Relaxed structures: amorphous SiO2/HfO2 with an oxide layer of 75% Cs and 25% Ca

Each slab has the added oxide between SiO2 below and HfO2 above. Learned potentials melted, quenched and relaxed it. DFT then relaxed only its middle, for up to 12 steps.

A slab (Ca2Cs6Hf24O101Si24), relaxed in r2SCAN:
157
Lattice="10.5 0 0 0 10.5 0 0 0 30" pbc="T T F"
O 3.448 8.718 5.179
O 0.634 7.739 5.334
O 6.03 9.548 5.309
O 8.596 8.468 5.667
O 4.009 0.845 5.775
O 7.993 0.663 5.94
Si 2.166 7.961 5.905
Si 4.506 9.771 5.89
O 9.42 3.087 6.059
O 2.666 6.396 6.131
Si 7.485 9.611 6.082
O 3.148 3.468 6.243
O 9.349 5.873 6.15
Si 9.773 7.464 6.223
O 10.472 0.589 6.325
Si 9.185 1.55 6.618
Si 3.411 1.947 6.838
Si 2.521 4.906 6.839
Si 9.834 4.478 6.864
O 0.948 4.583 7.013
O 1.863 9.152 7.019
Si 1.078 0.036 7.38
O 2.069 1.305 7.496
O 4.611 9.432 7.488
O 7.209 9.273 7.644
O 10.144 7.732 7.8
O 4.399 2.02 8.135
O 8.902 1.745 8.219
O 3.348 5.159 8.196
O 9.188 4.302 8.353
Si 5.838 8.989 8.443
O 0.243 10.16 8.72
O 5.655 7.423 8.831
Si 10.414 8.614 9.123
Si 8.65 3.051 9.179
Si 4.277 1.897 9.747
O 7.192 3.476 9.775
Si 3.46 4.812 9.769
O 1.204 7.911 9.777
O 5.864 9.67 9.873
O 9.131 8.642 10.112
O 3.535 3.276 10.195
O 4.864 5.41 10.291
Si 5.125 7.004 10.321
O 3.301 0.759 10.359
O 5.719 1.594 10.469
O 2.234 5.547 10.561
O 9.317 3.083 10.682
O 3.679 7.694 10.669
Si 2.144 7.16 10.834
Si 6.117 0.144 11.128
Si 7.82 3.667 11.33
O 7.926 5.287 11.599
O 6.093 7.244 11.583
Si 8.797 9.027 11.658
O 7.625 10.217 11.678
Si 3.355 0.477 11.993
O 2.32 9.745 12.164
O 4.944 10.42 12.236
O 1.463 7.385 12.294
O 10.209 9.489 12.343
Si 7.284 6.509 12.471
O 8.394 7.715 12.497
O 7.366 2.856 12.582
Cs 10.382 1.812 12.873
Si 1.167 8.9 12.916
O 3.005 1.661 12.953
Cs 4.614 3.988 13.267
O 6.825 6.078 13.923
Cs 10.241 5.474 14.261
Cs 4.735 8.453 14.294
O 1.286 8.944 14.476
Cs 7.324 1.67 15.506
O 2.352 5.904 15.509
O 7.376 8.523 15.701
Cs 1.865 2.04 15.791
Ca 6.948 6.311 16.222
O 9.54 3.543 16.314
Ca 1.461 7.961 16.407
O 4.178 4.003 16.488
Si 3.513 5.502 16.512
O 9.67 7.448 16.503
Si 8.697 8.793 16.521
O 9.485 10.212 16.492
O 4.644 6.715 16.557
O 8.289 5.504 18.112
O 3.014 5.611 18.101
O 8.434 1.773 18.235
Hf 9.602 3.596 18.194
O 8.364 8.757 18.193
O 3.154 8.899 18.17
O 3.226 1.724 18.277
O 0.465 1.845 18.318
O 5.714 1.778 18.32
O 0.376 5.357 18.36
O 0.456 8.782 18.404
O 5.664 8.889 18.415
Hf 4.505 3.469 18.547
O 5.625 5.316 18.469
Hf 9.691 0.184 18.566
Hf 9.654 7.005 18.666
Hf 4.455 7.181 18.679
Hf 4.394 0.076 18.801
Hf 1.795 1.891 19.848
Hf 7.138 1.858 19.834
Hf 1.755 5.327 19.85
O 8.217 3.627 19.892
O 3.011 3.664 19.875
Hf 7.092 5.317 19.854
Hf 1.823 8.844 19.882
Hf 7.082 8.837 19.889
O 8.244 0.042 20.035
O 2.978 7.114 20.079
O 8.23 7.098 20.122
O 2.991 0.064 20.191
O 0.472 0.119 20.271
O 5.716 0.102 20.342
O 5.714 3.514 20.29
O 0.531 3.588 20.306
O 0.455 7.067 20.321
O 5.71 7.128 20.316
O 1.617 1.848 21.985
O 6.867 1.838 21.986
O 1.619 5.337 21.98
O 6.868 5.34 21.983
O 1.619 8.839 21.984
O 6.869 8.834 21.985
O 4.341 1.838 22.179
O 9.589 1.843 22.176
O 4.343 5.337 22.176
O 9.592 5.34 22.173
O 4.343 8.837 22.176
O 9.594 8.843 22.178
Hf 0.207 0.093 22.469
Hf 5.458 0.087 22.469
Hf 0.21 3.591 22.466
Hf 5.458 3.589 22.468
Hf 0.21 7.089 22.464
Hf 5.461 7.087 22.469
Hf 2.873 1.839 23.567
Hf 8.123 1.84 23.569
Hf 2.874 5.337 23.564
Hf 8.126 5.338 23.566
Hf 2.874 8.836 23.566
Hf 8.124 8.838 23.567
O 1.58 0.095 23.938
O 6.83 0.088 23.939
O 1.582 3.595 23.942
O 6.833 3.592 23.939
O 1.583 7.088 23.936
O 6.833 7.089 23.942
O 4.021 0.086 23.991
O 9.271 0.091 23.994
O 4.023 3.588 23.992
O 9.274 3.59 23.992
O 4.023 7.087 23.992
O 9.274 7.088 23.988

A slab (Ca2Cs6Hf24O101Si24), relaxed in r2SCAN:
157
Lattice="10.5 0 0 0 10.5 0 0 0 30" pbc="T T F"
O 6.463 9.793 5.307
O 0.962 0.732 5.36
O 8.982 10.395 5.368
O 8.366 7.775 5.545
O 3.79 0.089 5.588
O 9.45 2.54 5.609
O 7.145 3.904 5.688
O 9.337 5.275 5.918
Si 7.912 9.303 5.886
Si 9.97 1.032 5.968
O 4.889 5.607 5.991
O 4.597 8.189 6.035
Si 5.062 9.721 6.145
Si 2.286 0.317 6.224
O 4.737 3.018 6.231
Si 8.681 3.822 6.255
Si 5.747 4.28 6.422
Si 9.066 6.73 6.599
Si 4.341 6.861 6.896
O 0.046 7.358 6.93
O 1.889 9.407 6.936
O 2.49 1.681 7.098
O 2.732 6.909 7.241
Si 3.699 2.698 7.42
Si 1.471 7.931 7.493
O 7.829 9.237 7.519
O 9.979 0.842 7.584
O 5.452 10.163 7.684
O 8.748 3.639 7.875
O 8.011 6.479 7.859
O 3.157 4.156 7.961
O 6.177 4.528 7.973
O 5.326 6.929 8.205
O 4.516 2.015 8.639
O 0.675 4.201 8.6
Si 6.609 5.971 8.58
Si 6.807 9.943 8.574
Si 9.436 0.911 9.116
O 1.234 7.866 9.116
O 7.838 0.558 9.174
Si 9.696 3.819 9.165
Si 2.197 4.248 9.243
O 9.668 2.34 9.796
O 3.654 8.246 9.752
O 2.525 5.67 9.939
O 6.026 9.429 9.974
O 6.768 6.018 10.127
Si 2.391 7.274 10.101
O 10.32 10.46 10.125
Si 4.045 1.997 10.179
O 2.712 3.006 10.227
O 9.311 4.858 10.321
O 3.745 0.405 10.396
Cs 8.861 7.825 10.515
Si 4.454 9.441 10.516
O 5.189 2.421 11.23
Si 0.242 0.184 11.695
O 2.087 7.411 11.682
O 7.551 3.537 11.767
Si 8.701 4.686 11.864
O 0.563 1.718 12.038
O 4.135 9.073 12.1
O 1.522 9.829 12.124
Si 6.375 2.603 12.378
Cs 5.34 5.988 12.462
O 7.123 1.119 12.578
O 8.314 6.005 12.62
Si 2.58 8.665 12.642
O 9.426 10.232 12.601
O 10.036 4.078 12.659
Si 0.129 2.715 13.243
Si 8.38 0.658 13.48
O 5.751 3.11 13.733
O 9.314 1.923 14.01
O 2.534 8.371 14.171
O 1.221 2.832 14.386
Cs 9.968 7.393 14.379
Cs 4.138 0.735 14.52
O 7.885 10.38 14.793
Ca 0.085 1.928 16.024
Cs 2.689 5.596 16.192
Cs 7.004 3.498 16.294
O 7.54 7.991 16.301
Hf 7.691 9.896 16.723
O 9.536 0.199 17.113
O 6.081 0.532 17.069
O 10.378 3.666 17.27
O 5.503 5.789 17.69
Hf 6.886 7.059 17.942
O 8.59 6.098 18.489
O 6.441 8.974 18.595
O 3.694 9.178 18.698
Hf 5.028 0.096 18.754
O 4.036 1.85 18.774
O 1.751 6.729 18.758
O 8.884 8.883 18.87
O 8.801 1.987 18.954
Hf 9.985 0.208 19.106
Hf 10.439 3.451 19.134
Hf 10.421 7.409 19.357
O 0.9 9.304 19.366
O 0.925 1.596 19.521
O 1.882 3.889 19.465
Ca 5.038 5.325 19.867
O 10.383 5.364 20.014
O 6.785 3.934 20.056
O 6.683 6.924 20.119
O 6.417 0.403 20.272
Hf 2.831 2.152 20.26
Hf 2.634 8.792 20.321
Hf 8.223 5.458 20.414
Hf 7.525 8.946 20.404
Hf 7.554 2.133 20.479
Hf 1.979 5.672 20.524
O 3.644 7.019 20.841
O 8.928 0.131 20.875
O 3.488 0.178 20.874
O 9.091 3.557 20.96
O 3.768 3.806 20.995
O 1.055 7.397 21.048
O 8.97 7.378 20.952
O 2.511 1.971 22.573
O 7.764 1.976 22.559
O 2.511 5.46 22.58
O 7.764 5.472 22.559
O 2.514 8.958 22.573
O 7.766 8.97 22.556
O 5.034 1.972 22.757
O 10.289 1.972 22.769
O 5.036 5.47 22.762
O 10.289 5.471 22.772
O 5.038 8.969 22.753
O 10.292 8.973 22.764
Hf 9.176 0.222 23.048
Hf 9.175 7.223 23.047
Hf 3.921 0.219 23.05
Hf 3.917 3.72 23.059
Hf 9.173 3.723 23.051
Hf 3.919 7.218 23.058
Hf 6.505 1.973 24.142
Hf 6.508 5.473 24.144
Hf 6.507 8.972 24.139
Hf 1.256 1.968 24.16
Hf 1.254 5.467 24.164
Hf 1.256 8.968 24.158
O 2.548 0.214 24.521
O 7.795 0.223 24.509
O 2.547 3.713 24.537
O 7.795 3.726 24.516
O 2.547 7.217 24.532
O 7.796 7.226 24.511
O 0.105 0.22 24.585
O 5.356 0.222 24.572
O 0.104 3.72 24.588
O 5.356 3.722 24.578
O 0.104 7.223 24.584
O 5.356 7.226 24.578

A slab (Ca2Cs6Hf24O101Si24), relaxed in r2SCAN:
157
Lattice="10.5 0 0 0 10.5 0 0 0 30" pbc="T T F"
O 3.967 4.629 5.161
O 3.258 1.998 5.396
O 1.226 3.705 5.452
O 4.621 7.228 5.494
Si 2.859 3.557 5.756
O 6.643 5.344 5.824
Si 5.016 5.669 5.908
O 9.648 1.973 6.224
O 9.304 4.615 6.204
O 6.356 9.007 6.158
O 3.869 9.921 6.213
O 8.404 7.239 6.262
Si 10.417 3.417 6.435
Si 4.815 8.59 6.428
O 8.76 9.915 6.385
Si 3.644 0.997 6.643
Si 8.084 5.656 6.589
Si 7.81 8.662 6.79
Si 8.967 0.831 7.173
O 5.014 1.647 7.232
O 2.965 3.715 7.367
O 4.716 5.544 7.486
O 7.546 1.38 7.731
O 2.458 1.23 7.785
O 0.539 3.223 7.953
O 4.599 8.04 7.957
O 2.336 6.853 8.141
O 8.011 5.58 8.217
Si 2.073 2.758 8.32
Si 6.07 1.26 8.379
Si 3.93 6.607 8.383
O 7.625 8.585 8.424
O 9.85 0.458 8.468
O 5.637 10.237 8.747
O 10.43 6.488 8.941
O 0.984 8.976 9.033
Si 1.232 7.397 9.209
Si 9.042 5.823 9.412
Si 6.596 9.173 9.518
O 5.976 2.179 9.691
Si 0.109 10.203 9.735
O 2.567 3.148 9.807
O 4.086 6.068 9.897
O 9.298 4.378 10.088
O 0.862 1.029 10.373
O 5.77 8.061 10.35
O 8.323 6.758 10.494
O 1.83 7.139 10.72
O 7.364 10.038 10.653
O 9.975 9.472 11.045
Si 3.153 6.343 11.191
Si 6.007 2.471 11.269
Si 2.988 3.38 11.347
O 4.569 3.129 11.641
O 7.295 3.402 11.59
Si 8.85 3.903 11.56
O 2.74 4.92 11.839
Si 0.607 1.671 11.87
Si 5.598 7.747 11.928
O 9.912 2.788 11.976
Si 8.24 6.682 12.106
O 6.139 1.181 12.247
O 2.029 2.429 12.241
O 4.071 7.237 12.213
Si 7.006 10.298 12.219
O 8.865 5.22 12.549
O 6.616 6.601 12.454
O 8.83 7.974 12.741
O 5.929 9.139 12.714
Si 9.795 9.497 12.774
O 0.252 0.528 12.889
O 8.336 10.382 13.089
Cs 3 9.926 13.758
O 0.149 8.937 14.016
Cs 6.521 4.274 14.661
Cs 2.224 3.933 15.499
O 1.91 1.228 15.764
Ca 0.023 10.349 15.789
Cs 10.039 6.63 15.905
Cs 6.237 7.851 15.89
Cs 6.806 1.115 16.389
O 4.408 9.923 16.53
O 4.759 3.585 16.588
O 8.322 4.31 16.71
O 8.721 9.375 16.94
O 1.532 9.401 17.043
Hf 2.935 0.458 17.226
O 2.75 2.251 18.512
Hf 4.686 3.455 18.477
Hf 8.581 3.828 18.515
O 4.93 1.243 18.619
O 10.419 4.913 18.63
O 10.164 7.513 18.632
O 10.099 2.363 18.656
O 2.968 4.713 18.716
O 3.057 7.46 18.698
O 6.801 7.892 18.714
O 6.742 2.97 18.782
Hf 8.611 8.926 18.836
Hf 1.405 8.638 18.898
Ca 4.809 9.062 19.022
O 2.711 10.147 19.244
Hf 1.346 3.651 19.266
O 7.941 0.205 19.563
O 5.214 5.285 19.599
O 10.396 9.933 19.571
O 8.246 5.309 19.901
Hf 6.465 1.436 20.223
Hf 3.273 6.185 20.179
Hf 3.433 1.159 20.329
Hf 9.878 1.198 20.28
Hf 10.156 6.261 20.264
Hf 6.639 6.56 20.259
O 5.024 0.02 20.743
O 1.308 2.156 20.724
O 1.399 5.063 20.694
O 1.339 7.624 20.725
O 8.485 7.72 20.742
O 8.343 2.441 20.788
O 4.762 2.699 20.75
O 4.847 7.549 20.773
O 3.117 1.265 22.402
O 6.614 1.267 22.401
O 10.113 1.265 22.398
O 3.117 6.516 22.401
O 6.61 6.516 22.402
O 10.115 6.515 22.398
O 3.118 3.792 22.593
O 6.612 3.793 22.595
O 10.117 3.79 22.593
O 3.118 9.042 22.594
O 6.613 9.044 22.592
O 10.115 9.042 22.593
Hf 1.367 2.677 22.881
Hf 4.865 2.675 22.885
Hf 8.364 2.677 22.882
Hf 1.365 7.928 22.879
Hf 4.866 7.925 22.883
Hf 8.364 7.928 22.882
Hf 3.118 0.011 23.985
Hf 6.616 0.013 23.985
Hf 10.116 0.015 23.982
Hf 3.117 5.262 23.984
Hf 6.614 5.261 23.986
Hf 10.117 5.262 23.981
O 1.362 1.308 24.355
O 4.869 1.306 24.361
O 8.367 1.307 24.357
O 1.368 4.114 24.408
O 4.864 4.112 24.416
O 8.365 4.112 24.408
O 1.363 6.556 24.351
O 4.865 6.555 24.359
O 8.367 6.553 24.352
O 1.368 9.366 24.406
O 4.866 9.363 24.412
O 8.364 9.364 24.408

A slab (Ca2Cs6Hf24O101Si24), relaxed in r2SCAN:
157
Lattice="10.5 0 0 0 10.5 0 0 0 30" pbc="T T F"
O 2.502 4.258 5.039
O 5.231 5.897 5.261
O 10.445 3.09 5.457
Si 3.899 4.96 5.688
O 7.493 2.953 5.883
O 7.966 6.501 5.918
O 4.702 3.563 6.016
Si 1.437 3.488 6.052
Si 9.06 3.06 6.398
Si 6.396 6.218 6.405
O 0.376 6.528 6.431
O 2.119 2.193 6.716
O 3.147 6.063 6.661
Si 6.14 3.351 6.765
Si 9.309 6.097 6.801
O 9.16 4.525 7.042
O 6.425 4.864 7.342
O 5.918 7.503 7.261
O 9.197 1.808 7.431
O 1.319 4.409 7.412
Si 1.668 5.991 7.351
O 5.834 2.175 7.835
O 5.696 10.062 7.999
O 3.481 0.656 8.081
O 9.209 6.753 8.249
Si 2.323 1.757 8.268
Si 6.169 8.598 8.42
Si 5.029 0.92 8.499
O 7.749 8.847 8.612
O 0.892 1.212 8.79
O 1.892 6.64 8.831
Si 9.854 1.72 8.914
O 2.808 2.772 9.41
O 4.886 4.249 9.444
O 8.921 0.62 9.655
O 9.8 3.137 9.72
Ca 8.277 5.603 9.765
O 5.504 8.117 9.818
Si 8.376 9.62 9.934
O 5.014 1.499 10.04
Si 4.21 2.907 10.195
Si 1.916 6.185 10.377
O 1.303 4.702 10.512
O 9.612 8.802 10.566
Si 4.668 5.09 10.831
O 3.475 6.173 10.887
Si 0.103 3.767 11.036
O 1.708 9.633 11.018
O 7.114 9.74 11.004
O 6.129 5.714 11.18
Si 5.707 8.925 11.238
O 1.024 7.156 11.279
Si 0.459 8.664 11.477
O 4.387 9.79 11.493
O 4.197 3.706 11.622
O 9.434 4.739 11.603
O 0.574 2.647 12.034
Si 2.898 10.158 12.024
O 2.776 1.265 12.17
O 5.857 7.932 12.501
Si 6.49 6.453 12.64
O 8.094 6.552 12.655
O 0.098 8.937 13.019
Si 1.639 2.031 13.157
Si 9.099 5.305 13.187
O 2.626 9.468 13.472
O 0.778 0.804 13.834
O 8.059 4.176 13.757
O 5.835 5.546 13.763
O 10.304 5.665 14.066
Si 1.084 9.702 14.132
O 2.218 2.994 14.236
Cs 2.593 5.906 14.725
Cs 8.095 0.866 14.764
Si 6.758 4.507 14.754
O 6.022 3.174 15.159
O 0.919 9.303 15.615
Cs 3.989 1.155 15.936
O 7.064 5.38 16.043
Cs 9.174 7.709 16.531
Cs 5.24 7.99 16.716
Cs 0.366 2.917 16.848
Ca 5.682 3.997 17.234
O 7.116 10.458 17.195
O 3.879 5.253 17.402
O 4.917 1.738 18.895
O 9.203 1.384 18.997
Hf 7.383 0.069 19.077
O 1.933 1.396 19.146
O 6.004 6.916 19.101
O 1.768 4.117 19.21
O 8.972 4.163 19.245
O 1.779 6.619 19.154
O 9.118 9.364 19.171
Hf 3.477 5.361 19.308
O 9.014 6.642 19.272
O 2.02 9.425 19.268
O 5.403 9.612 19.275
O 5.566 4.373 19.408
Hf 0.273 0.167 19.633
Hf 3.688 0.251 19.679
Hf 0.174 5.465 19.765
Hf 7.309 5.538 19.817
O 7.129 1.645 20.47
O 3.812 6.915 20.623
Hf 8.915 2.693 20.672
Hf 5.399 2.777 20.67
Hf 2.034 7.995 20.723
Hf 5.567 8.098 20.692
Hf 1.949 2.761 20.764
Hf 8.993 8.076 20.791
O 0.194 1.589 21.053
O 3.682 1.573 21.149
O 3.618 4.103 21.093
O 7.295 9.379 21.082
O 0.202 4.102 21.242
O 0.247 6.877 21.153
O 0.233 9.388 21.206
O 3.732 9.362 21.234
O 7.268 4.055 21.253
O 7.291 6.848 21.273
O 1.973 2.958 22.869
O 5.47 2.958 22.87
O 8.972 2.96 22.869
O 1.974 8.208 22.872
O 5.471 8.208 22.873
O 8.975 8.209 22.872
O 1.976 0.234 23.066
O 5.476 0.234 23.066
O 8.977 0.235 23.063
O 1.978 5.485 23.066
O 5.477 5.484 23.066
O 8.978 5.487 23.064
Hf 0.227 4.372 23.354
Hf 3.726 4.37 23.356
Hf 7.227 4.371 23.353
Hf 0.226 9.621 23.356
Hf 3.726 9.62 23.357
Hf 7.226 9.622 23.355
Hf 1.977 1.707 24.454
Hf 5.477 1.707 24.454
Hf 8.977 1.708 24.452
Hf 1.979 6.956 24.456
Hf 5.479 6.955 24.456
Hf 8.978 6.956 24.455
O 0.224 3.001 24.825
O 3.723 3 24.829
O 7.224 3.001 24.825
O 3.724 8.25 24.831
O 0.226 8.251 24.829
O 7.224 8.251 24.827
O 0.226 0.559 24.879
O 3.727 0.559 24.88
O 7.228 0.56 24.879
O 0.228 5.81 24.879
O 3.729 5.808 24.881
O 7.229 5.809 24.88

A slab (Ca2Cs6Hf24O101Si24), relaxed in r2SCAN:
157
Lattice="10.5 0 0 0 10.5 0 0 0 30" pbc="T T F"
O 4.016 4.548 5.279
O 1.372 5.433 5.398
O 9.2 5.596 5.351
O 5.059 8.904 5.36
O 6.581 5.103 5.485
O 3.246 7.139 5.458
O 7.426 7.683 5.524
O 5.934 2.507 5.643
O 7.062 10.428 5.597
O 8.515 2.015 5.746
O 2.529 9.743 5.737
O 0.161 3.307 5.919
Si 2.9 5.617 5.866
Si 7.759 6.128 5.933
O 0.315 0.647 6.049
Si 5.436 4.038 5.95
Si 3.629 8.592 6.03
Si 6.535 8.962 6.026
Si 0.003 4.905 6.072
Si 7.073 1.446 6.176
Si 9.963 1.967 6.449
Si 1.467 10.311 6.822
O 2.956 5.472 7.492
O 7.894 6.068 7.544
O 0.84 8.974 7.54
O 5.168 4.098 7.565
O 10.377 5.223 7.671
O 3.792 8.636 7.666
O 6.391 8.9 7.665
O 7.075 1.338 7.795
O 2.117 0.875 7.895
O 5.305 6.587 8.025
O 9.82 1.981 8.069
Si 4.356 5.309 8.29
O 4.625 1.343 8.374
Si 5.158 8.145 8.407
Si 9.157 5.873 8.524
Si 0.331 8.597 9.031
Si 3.195 1.142 9.095
Si 6.1 1.54 9.052
O 9.809 7.286 9.097
O 10.045 9.975 9.389
Si 9.961 1.107 9.462
O 6.491 2.999 9.683
O 8.649 4.85 9.689
O 4.023 5.28 9.873
O 1.674 8.186 9.878
O 4.571 8.278 9.912
O 3.224 2.449 10.091
O 3.114 10.395 10.09
O 6.137 0.409 10.214
O 8.641 1.395 10.344
O 0.687 1.695 10.341
Si 7.409 4.082 10.475
Si 3.075 8.838 10.469
O 6.394 5.227 10.948
Cs 1.063 4.935 10.998
Si 4.824 5.306 11.324
Si 3.567 2.478 11.698
Si 5.914 0.34 11.831
O 8.031 3.41 11.806
Si 8.499 1.843 11.91
Si 0.854 1.233 11.976
O 4.156 3.978 12.038
O 3.146 8.513 12.027
O 4.682 1.388 12.159
O 4.733 6.598 12.245
O 0.996 10.218 12.167
O 5.614 9.339 12.321
O 2.13 2.248 12.434
O 7.287 0.938 12.522
O 9.944 1.872 12.62
Si 4.522 8.154 12.859
Cs 0.183 8.39 14.334
O 4.461 8.151 14.402
Cs 3.842 1.046 15.555
O 9.745 0.09 15.955
Cs 7.165 9.518 16.113
O 2.075 9.48 16.158
Cs 0.596 4.634 16.407
Cs 7.044 5.137 16.418
Ca 3.6 7.907 16.543
O 8.982 7.212 16.93
O 1.764 1.711 17.118
Hf 0.7 10.459 17.125
O 5.519 7.16 17.319
O 2.134 6.603 17.478
O 0.296 8.856 18.728
O 3.855 0.735 18.85
Hf 8.994 7.594 18.786
O 7.007 0.869 18.866
O 0.464 3.492 18.925
O 6.885 3.485 18.885
O 7.274 8.783 18.921
O 0.212 0.865 18.958
O 3.735 3.32 18.958
Hf 2.008 2.03 19.109
Ca 8.898 2.179 19.135
O 3.697 8.362 19.06
Hf 1.779 7.376 19.195
Hf 5.707 7.453 19.203
Hf 5.429 1.953 19.408
O 7.557 6.255 19.41
O 10.405 6.312 19.515
O 5.22 5.781 20.249
O 2.197 5.81 20.396
Hf 0.361 4.64 20.5
Hf 7.064 4.646 20.454
Hf 3.704 9.903 20.491
Hf 7.269 10.082 20.526
O 2.022 0.62 20.637
Hf 3.698 4.528 20.557
Hf 0.15 10.061 20.56
O 8.934 0.693 20.813
O 5.434 0.641 20.901
O 8.95 3.822 20.859
O 9.034 8.639 20.908
O 1.977 3.315 21
O 5.452 3.324 21.028
O 1.899 8.629 20.982
O 5.512 8.632 20.968
O 0.217 4.542 22.639
O 3.717 4.542 22.641
O 7.219 4.543 22.64
O 7.219 9.793 22.65
O 0.215 9.794 22.655
O 3.716 9.795 22.652
O 0.215 2.015 22.841
O 3.717 2.014 22.839
O 7.215 2.015 22.84
O 0.217 7.267 22.845
O 3.717 7.268 22.844
O 7.216 7.267 22.844
Hf 1.967 3.129 23.122
Hf 5.466 3.128 23.124
Hf 8.965 3.129 23.122
Hf 1.967 8.382 23.137
Hf 5.467 8.38 23.134
Hf 8.966 8.381 23.135
Hf 0.215 0.547 24.236
Hf 3.716 0.545 24.234
Hf 7.216 0.543 24.233
Hf 0.216 5.789 24.227
Hf 3.716 5.79 24.227
Hf 7.216 5.79 24.227
O 1.966 4.494 24.596
O 5.467 4.494 24.597
O 8.969 4.495 24.597
O 1.967 9.748 24.611
O 5.47 9.746 24.608
O 8.964 9.748 24.611
O 1.966 1.69 24.651
O 5.465 1.688 24.655
O 8.964 1.69 24.652
O 1.966 6.934 24.655
O 5.465 6.934 24.656
O 8.964 6.935 24.655

A slab (Ca2Cs6Hf24O101Si24), relaxed in r2SCAN:
157
Lattice="10.5 0 0 0 10.5 0 0 0 30" pbc="T T F"
O 4.233 2.712 5.239
O 6.726 3.791 5.169
O 1.91 1.123 5.628
O 9.252 4.657 5.665
O 4.84 5.424 5.833
Si 5.255 3.833 5.854
O 0.233 6.815 5.982
O 0.331 9.541 6.004
Si 3.357 1.663 6.155
Si 7.985 3.82 6.197
O 4.16 0.255 6.383
O 8.288 2.269 6.516
O 8.543 8.26 6.458
Si 10.364 5.351 6.62
Si 10.164 8.204 6.617
Si 1.011 0.326 6.73
O 1.026 4.237 6.763
O 6.202 9.382 6.857
O 4.175 7.852 6.989
Si 4.406 6.244 7.199
Si 4.647 9.438 7.236
O 10.489 1.35 7.435
O 2.946 2.609 7.436
O 5.408 3.419 7.451
Si 7.622 9.087 7.511
O 7.623 4.59 7.587
O 3.037 5.492 7.589
Si 8.918 1.454 7.754
Si 2.288 4.052 7.764
O 8.337 10.475 7.847
O 1.908 10.267 7.954
O 9.9 5.67 8.153
O 10.433 8.205 8.231
Si 6.268 4.406 8.44
O 5.475 5.844 8.407
O 4.267 9.809 8.777
O 7.386 8.302 8.896
O 8.599 2.178 9.151
Si 10.288 6.881 9.159
O 1.675 3.884 9.271
Si 2.756 10.258 9.343
O 6.87 3.966 9.906
O 2.937 1.077 10.237
O 1.062 6.828 10.206
O 9.041 6.825 10.183
O 1.974 9.189 10.227
Si 8.368 3.329 10.265
O 9.708 4.253 10.339
Si 7.947 7.963 10.336
Si 0.723 3.593 10.543
Cs 6.282 0.508 10.652
O 8.734 9.319 10.792
O 0.252 2.038 10.877
Si 1.575 8.02 11.246
O 6.798 7.541 11.346
O 8.314 2.517 11.69
Si 3.392 1.24 11.865
O 4.591 2.238 11.945
O 1.488 4.085 11.889
Si 9.763 1.876 12.188
O 2.878 7.711 12.162
O 0.289 8.484 12.199
O 3.782 10.19 12.231
Si 9.382 9.314 12.283
O 9.59 0.358 12.688
O 2.128 1.666 12.807
Cs 4.666 4.884 12.828
Si 6.826 7.678 13.011
Si 3.771 8.829 13.133
O 5.378 8.414 13.232
O 8.201 8.695 13.228
Si 1.484 3.105 13.263
O 10.356 2.751 13.408
O 7.063 6.364 13.8
O 2.123 3.767 14.52
O 3.088 8.914 14.526
Cs 10.005 6.445 14.711
Cs 2.84 6.324 15.916
Cs 7.293 10.319 15.957
Cs 7.405 4.203 16.086
Ca 3.306 2.76 16.342
Ca 2.446 9.684 16.542
O 4.74 4.357 16.642
O 0.446 8.113 16.632
O 4.291 0.811 16.656
O 9.086 6.025 18.197
O 9.053 2.665 18.339
O 3.702 9.32 18.346
O 9.111 9.787 18.34
O 1.206 10.127 18.348
O 6.289 2.549 18.357
O 1.076 2.708 18.39
O 1.077 5.976 18.438
O 6.304 6.227 18.448
Hf 10.281 7.795 18.436
O 3.778 2.698 18.493
O 3.801 6.278 18.474
O 6.249 9.6 18.465
Hf 4.917 0.899 18.577
Hf 4.936 4.461 18.645
Hf 10.228 0.971 18.876
Hf 10.25 4.373 18.866
Hf 4.995 7.874 18.991
Hf 7.556 2.629 19.936
Hf 7.678 6.149 19.918
Hf 7.685 9.67 19.933
Hf 2.406 2.662 19.985
Hf 2.397 6.173 19.984
O 8.748 7.88 19.965
Hf 2.378 9.639 19.956
O 3.509 0.837 20.073
O 3.483 4.446 20.172
O 8.778 4.405 20.213
O 0.998 7.965 20.186
O 8.775 0.933 20.267
O 6.256 4.37 20.346
O 6.255 0.909 20.384
O 3.555 7.901 20.417
O 0.984 0.972 20.474
O 0.979 4.367 20.46
O 6.307 7.904 20.49
O 2.148 2.665 22.09
O 7.398 2.668 22.089
O 2.146 6.155 22.091
O 7.397 6.158 22.091
O 2.144 9.656 22.087
O 7.394 9.661 22.086
O 4.871 2.658 22.29
O 10.119 2.659 22.284
O 4.868 6.156 22.291
O 10.118 6.158 22.287
O 4.866 9.654 22.284
O 10.117 9.659 22.278
Hf 0.732 0.909 22.57
Hf 5.98 0.906 22.571
Hf 0.735 4.409 22.574
Hf 5.985 4.408 22.578
Hf 0.731 7.908 22.57
Hf 5.98 7.906 22.573
Hf 3.396 2.655 23.677
Hf 8.646 2.657 23.674
Hf 3.395 6.153 23.679
Hf 8.646 6.158 23.676
Hf 3.393 9.652 23.674
Hf 8.645 9.658 23.67
O 2.098 0.909 24.044
O 7.349 0.912 24.043
O 2.098 7.905 24.046
O 7.35 7.912 24.044
O 4.538 0.9 24.097
O 9.79 0.906 24.095
O 2.101 4.408 24.052
O 4.544 4.404 24.103
O 7.352 4.411 24.053
O 9.794 4.407 24.097
O 4.539 7.905 24.101
O 9.791 7.911 24.096
